Relaxed crystal structures

CrSe (P63/mmc), relaxed in r2SCAN+rVV10:
{"group": "P6_3/mmc", "cell": {"a": 3.761, "c": 6.204}, "sites": [["Cr", "2a", 0, 0, 0], ["Se", "2c", "1/3", "2/3", 0.25]]}

CrSe (Cccm), relaxed in r2SCAN+rVV10:
{"group": "Cccm", "cell": {"a": 4.228, "b": 6.112, "c": 6.847}, "sites": [["Cr", "4e", 0.25, 0.25, 0], ["Se", "4a", 0, 0, 0.25]]}

CrCl3 (P63/mcm), relaxed in r2SCAN+rVV10:
{"group": "P6_3/mcm", "cell": {"a": 6.079, "c": 5.806}, "sites": [["Cr", "2b", 0, 0, 0], ["Cl", "6g", 0.302, 0, 0.25]]}

CrI3 (P63/mcm), relaxed in r2SCAN+rVV10:
{"group": "P6_3/mcm", "cell": {"a": 7.038, "c": 6.576}, "sites": [["Cr", "2b", 0, 0, 0], ["I", "6g", 0.3089, 0, 0.25]]}

CrSeCl (Pmma), relaxed in r2SCAN+rVV10:
{"group": "Pmma", "cell": {"a": 5.897, "b": 3.399, "c": 6.324}, "sites": [["Cr", "2a", 0, 0, 0], ["Se", "2f", 0.25, 0.5, 0.1916], ["Cl", "2e", 0.25, 0, 0.7148]]}

CrSeI (Pmma), relaxed in r2SCAN:
{"group": "Pmma", "cell": {"a": 6.094, "b": 3.613, "c": 7.207}, "sites": [["Cr", "2a", 0, 0, 0], ["Se", "2f", 0.25, 0.5, 0.149], ["I", "2e", 0.25, 0, 0.6907]]}
